Relaxed structures: amorphous Zn55Ge30W15 oxide

A learned potential made each cell by melting and quenching, and DFT then relaxed it at 0 K.

A cell of the glass, with its volume free (Ge12O63W6Zn21), relaxed in r2SCAN+rVV10:
102
Lattice="10.9314 0 0 0 10.9314 0 0 0 10.9314" pbc="T T T"
W 2.236 4.307 0.14
O 0.421 4.502 0.121
O 6.709 9.73 0.078
O 6.804 4.003 0.22
O 9.49 8.901 0.166
Zn 0.99 0.427 0.351
O 2.611 6.026 0.397
Zn 3.287 1.672 0.701
Ge 6.097 0.266 0.89
O 7.658 0.967 1.138
Zn 6.835 5.765 1.164
O 8.817 5.84 1.206
Zn 8.856 10.314 1.269
Zn 9.127 2.187 1.431
O 10.383 0.708 1.499
O 3.192 3.526 1.503
O 4.372 8.21 1.539
O 2.299 0.504 1.869
O 5.462 10.744 2.441
Ge 9.697 6.042 2.701
O 10.233 7.699 2.726
O 2.132 7.587 2.763
O 8.971 3.379 2.948
O 6.56 4.816 2.923
O 0.211 5.083 2.948
Zn 0.698 1.035 3.013
O 4.074 5.725 3.01
Zn 3.672 0.216 3.121
W 4.024 7.494 3.119
O 8.352 9.765 3.1
Zn 3.422 3.697 3.521
Ge 0.753 8.178 3.567
O 0.465 9.918 3.57
O 1.461 2.659 3.66
Zn 6.502 9.627 3.673
O 5.73 7.83 3.827
O 4.288 1.971 3.955
W 7.683 4.01 4.017
O 3.524 9.445 4.048
O 8.71 5.815 4.153
Ge 9.651 10.196 4.168
Ge 0.633 4.025 4.291
O 9.889 0.967 4.403
O 6.796 2.476 4.399
O 2.135 4.856 4.834
Ge 5.406 1.417 5.209
O 3.54 7.333 5.199
O 0.78 7.367 5.166
O 6.292 10.794 5.303
O 9.856 9.072 5.472
O 10.393 3.675 5.555
Ge 2.179 6.397 5.685
Zn 5.711 6.99 5.702
Zn 9.067 7.236 5.694
Ge 3.633 9.38 5.814
O 3.759 0.328 5.932
O 7.64 4.396 5.947
O 7.369 8.1 5.997
Zn 10.234 1.722 6.117
O 5.028 5.242 6.076
O 2.729 2.856 6.572
O 5.082 8.75 6.554
Zn 0.434 9.692 6.576
O 0.865 0.67 6.705
O 5.551 2.343 6.751
Ge 6.067 4.064 6.764
O 9.894 5.99 6.896
Ge 2.54 1.211 6.976
O 2.333 9.212 7.003
W 6.849 9.614 7.069
O 8.315 10.65 7.07
Ge 9.778 4.281 7.323
O 2.058 6.128 7.391
O 9.097 2.607 7.509
Zn 2.265 4.203 7.761
Zn 0.34 6.755 8.034
O 10.534 8.662 7.979
O 5.791 10.608 8.118
O 0.353 3.996 8.236
O 6.357 4.254 8.474
O 3.187 0.767 8.572
Zn 8.645 0.913 8.576
O 7.162 8.443 8.565
Zn 3.075 9.762 8.84
Zn 5.101 1.311 8.852
O 8.847 4.843 9.043
O 7.043 1.824 9.239
O 10.058 10.86 9.393
O 3.101 4.103 9.524
O 4.37 8.57 9.587
W 7.624 3.523 9.686
Zn 0.037 2.856 9.753
W 10.666 9.142 9.765
O 0.05 7.201 9.896
Ge 6.112 8.451 9.979
O 1.441 9.708 10.201
O 9.188 2.734 10.463
Zn 9.921 5.769 10.535
O 1.592 2.207 10.663
O 6.016 6.869 10.77
O 4.909 1.12 10.852
Zn 3.934 7.203 10.862

A cell of the glass, with its volume free (Ge12O60W5Zn21), relaxed in r2SCAN+rVV10:
98
Lattice="10.9661 0 0 0 10.9661 0 0 0 10.9661" pbc="T T T"
O 9.83 7.681 0.102
O 4.407 9.035 0.384
O 0.854 0.534 0.528
O 5.874 5.647 0.691
O 2.98 4.634 0.806
Zn 1.378 5.641 0.798
Zn 7.543 9.636 0.893
Zn 2.655 1.252 1.167
O 7.652 3.606 1.207
O 10.382 5.082 1.165
O 9.536 1.816 1.305
Zn 7.37 1.678 1.386
O 9.338 10.117 1.467
W 9.796 6.759 1.589
O 4.124 0.12 1.776
W 10.513 0.418 1.821
O 8.093 6.436 1.887
O 0.825 7.098 2.09
W 4.554 9.35 2.229
O 1.94 2.528 2.377
O 4.783 3.157 2.395
Ge 3.107 3.796 2.352
O 4.171 7.494 2.446
O 6.302 9.401 2.442
O 0.975 9.826 2.535
Zn 7.042 4.958 2.656
O 6.771 1.26 3.139
O 9.79 7.861 3.236
O 2.858 5.188 3.406
W 0.575 8.402 3.532
O 10.501 0.785 3.619
Ge 5.367 2.077 3.656
Ge 4.271 6.215 3.7
O 8.485 4.273 3.915
O 5.712 5.321 3.877
O 3.62 9.635 3.886
O 3.885 1.385 4.274
O 1.825 7.623 4.59
O 10.871 3.101 4.989
O 0.029 9.496 4.983
Ge 3.342 10.905 5.104
W 9.615 4.336 5.248
O 10.406 5.923 5.247
O 4.306 7.042 5.247
Ge 0.07 0.287 5.251
O 5.867 2.758 5.287
O 1.75 0.897 5.421
O 3.134 3.992 5.78
Zn 1.585 2.964 5.975
Ge 2.998 7.882 6.04
O 5.009 10.718 6.051
O 2.639 9.661 6.324
Ge 4.656 3.582 6.376
Zn 6.26 1.171 6.459
O 10.104 0.763 6.577
O 8.782 4.071 6.882
Zn 0.428 6.223 6.939
O 5.699 4.679 7.247
O 2.152 6.911 7.199
O 0.625 4.171 7.447
O 4.411 8.185 7.416
O 4.541 2.117 7.5
Zn 9.386 2.195 7.574
Ge 4.98 9.808 7.589
O 7.446 1.673 7.792
Zn 5.343 6.486 7.825
O 10.094 6.942 8.091
O 7.224 7.052 8.116
O 6.638 9.863 8.13
Zn 6.825 3.412 8.293
Zn 8.714 5.751 8.308
Zn 2.084 10.233 8.256
O 1.809 1.201 8.389
O 4.065 10.71 8.779
Ge 3.393 1.9 8.862
O 2.963 3.679 8.919
Ge 7.597 8.557 8.931
Ge 1.285 4.301 9.071
Zn 2.561 7.342 9.134
O 9.014 9.572 9.097
Zn 8.086 0.442 9.315
Zn 10.602 8.351 9.281
O 1.443 8.889 9.337
O 9.519 1.765 9.479
O 4.267 6.489 9.497
Zn 0.404 1.412 9.74
O 8.221 4.505 9.704
O 1.351 5.893 9.806
O 5.717 3.52 9.913
Zn 4.133 4.685 10.25
O 0.533 3.313 10.295
O 3.762 1.578 10.537
O 6.986 8.334 10.566
Zn 4.979 0.014 10.673
Zn 9.63 3.441 10.942
Ge 6.845 4.456 10.869
Zn 5.323 7.34 10.91
O 6.915 0.364 10.962

A cell of the glass, with its volume free (Ge11O61W6Zn21), relaxed in r2SCAN+rVV10:
99
Lattice="10.9359 0 0 0 10.9359 0 0 0 10.9359" pbc="T T T"
Zn 5.907 8.939 0.014
O 8.906 2.901 0.096
O 4.699 5.444 0.23
W 9.572 9.078 0.35
O 5.202 1.681 0.698
O 3.114 3.042 0.658
O 7.758 5.608 0.754
O 3.257 8.15 0.797
O 0.424 8.565 0.76
O 9.783 10.746 0.979
O 0.793 1.576 1.06
Zn 4.782 3.798 1.204
Ge 8.205 3.923 1.287
O 6.052 7.805 1.648
O 9.085 7.79 1.713
Ge 1.851 8.66 1.711
Zn 4.288 6.66 1.766
O 7.55 0.692 1.888
Ge 2 2.531 1.858
O 6.653 3.377 1.955
Ge 7.574 6.969 1.965
W 5.955 1.214 2.349
Zn 10.931 0.267 2.593
O 9.331 4.246 2.58
O 1.796 10.182 2.586
O 4.996 10.639 2.576
O 1.331 3.981 2.69
O 4.352 4.849 2.855
O 1.548 7.317 2.862
O 3.026 1.998 3.237
Ge 10.714 3.498 3.459
O 7.36 6.228 3.516
Zn 6.036 4.664 3.643
O 4.071 7.533 3.609
Zn 3.131 0.131 3.725
O 10.823 1.819 3.682
Zn 5.383 8.972 3.671
O 5.842 1.955 3.995
Zn 3.106 3.93 4.095
O 7.16 9.476 4.101
O 9.959 10.126 4.051
W 2.43 7.217 4.477
Zn 8.716 5.349 4.56
O 8.171 1.028 4.757
O 10.44 4.502 4.842
O 2.13 5.541 4.899
O 7.191 3.989 4.953
O 3.911 9.826 4.957
W 8.528 10.112 5.072
O 1.482 8.352 5.447
Ge 7.188 2.297 5.472
O 8.924 8.345 5.796
O 4.097 4.055 5.892
O 3.679 7.222 6.236
O 2.749 1.385 6.492
O 0.02 2.095 6.513
Ge 4.174 9.128 6.533
O 8.872 5.624 6.574
O 6.107 1.673 6.706
Zn 10.11 3.894 6.663
Ge 4.359 5.601 6.701
O 6.035 6.068 6.724
O 5.847 9.262 6.822
O 8.314 2.948 6.949
O 8.51 10.648 6.908
Zn 4.389 2.365 6.993
Ge 9.266 7.251 7.1
Zn 7.273 4.622 7.211
W 1.224 1.223 7.403
Zn 1.356 8.578 7.443
O 0.607 10.46 7.496
O 10.911 7.263 7.605
O 0.611 4.697 7.739
Zn 6.443 7.793 7.754
O 3.101 9.424 7.866
Zn 7.835 1.351 8.004
Zn 9.708 10.304 8.318
O 3.989 5.149 8.405
O 8.158 7.469 8.464
O 1.336 2.008 9.038
O 4.202 2.078 8.996
W 0.781 5.859 9.094
O 1.968 7.285 9.087
O 6.747 4.945 9.163
O 9.485 1.029 9.278
O 5.284 7.542 9.442
O 6.792 0.907 9.59
Ge 5.223 5.756 9.564
O 10.089 8.98 9.579
Zn 2.791 3.26 9.723
Zn 3.415 8.528 9.699
Zn 8.274 6.005 9.779
Ge 5.099 0.915 9.967
O 10.158 5.986 9.974
O 1.673 4.766 10.179
O 4.588 10.2 10.271
Zn 10.708 1.953 10.431
Zn 8.253 0.971 10.889
O 7.79 9.254 10.881

A cell of the glass, with its volume free (Ge12O60W5Zn21), relaxed in r2SCAN+rVV10:
98
Lattice="10.8777 0 0 0 10.8777 0 0 0 10.8777" pbc="T T T"
O 2.837 0.817 0.087
O 8.385 8.23 0.117
O 1.457 9.011 0.265
O 10.409 0.222 0.404
O 0.143 6.69 0.71
Zn 4.175 5.565 0.851
O 7.609 3.275 1.01
O 5.568 6.937 1.033
O 5.046 2.158 1.092
O 1.07 2.843 1.206
Zn 9.394 7.464 1.496
Zn 4.672 8.542 1.461
O 8.259 10.746 1.749
O 3.161 9.752 1.775
Zn 4.004 0.654 1.865
O 5.771 10.188 1.943
Ge 6.149 3.103 2.045
Zn 1.435 6.141 2.001
O 8.473 5.82 2.08
Ge 10.044 0.004 2.2
O 2.911 5.059 2.217
O 10.43 9.06 2.16
Ge 1.404 9.285 2.179
O 5.571 4.668 2.531
O 9.868 1.799 2.618
Zn 6.641 6.388 2.612
W 0.277 3.07 2.771
O 0.003 4.907 2.776
O 0.967 0.05 2.866
W 7.198 9.954 3.013
O 7.469 8.22 3.085
O 1.776 7.842 3.157
O 6.563 2.382 3.62
Ge 9.162 5.386 3.63
O 4.729 8.08 3.625
O 3.901 1.317 3.696
Zn 3.817 4.803 3.774
O 1.43 2.672 4.047
O 8.983 10.493 4.03
O 9.431 3.682 4.199
Ge 5.427 1.289 4.518
O 9.911 6.727 4.491
O 6.276 10.634 4.5
Zn 2.114 0.804 4.553
O 7.542 5.642 4.58
Zn 0.839 7.074 4.807
O 2.684 9.813 4.782
O 2.826 6.421 4.906
W 3.493 8.23 4.88
Zn 6.5 4.124 5.242
O 4.598 4.377 5.448
Zn 8.362 7.064 5.724
Ge 9.317 10.844 5.736
O 10.183 1.525 5.772
Ge 9.345 3.074 5.876
O 5.356 1.886 6.116
O 7.445 8.655 6.103
O 4.376 8.339 6.411
O 10.437 9.685 6.411
O 2.306 1.469 6.465
O 7.726 3.223 6.462
Zn 3.571 5.692 6.522
O 1.322 7.667 6.562
O 7.906 0.284 6.669
Zn 3.883 2.926 6.804
O 10.496 4.037 6.783
Zn 1.083 2.979 7.339
O 9.498 6.984 7.36
Ge 10.778 8.239 7.379
Zn 6.689 1.582 7.496
O 2.596 4.241 7.628
W 7.145 9.415 7.734
O 5.855 10.617 7.994
Ge 2.544 0.854 8.143
Zn 10.192 5.366 8.183
O 3.897 6.408 8.218
O 3.99 1.798 8.512
Zn 4.36 8.258 8.518
O 6.385 8.007 8.644
O 8.604 9.736 8.684
O 2.558 10.064 8.702
O 1.122 1.698 8.828
O 6.848 2.634 9.137
Ge 2.785 5.378 9.149
O 0.987 5.834 9.059
O 0.134 8.453 9.134
O 9.314 4.158 9.516
O 6.783 5.343 9.974
W 7.678 3.851 10.122
Ge 1.034 7.318 10.231
Zn 4.048 2.443 10.302
O 3.668 4.321 10.273
O 4.382 9.078 10.321
Zn 6.836 7.359 10.439
Zn 9.519 9.627 10.377
O 2.717 6.745 10.513
Ge 2.9 9.954 10.535
Zn 0.871 1.446 10.72
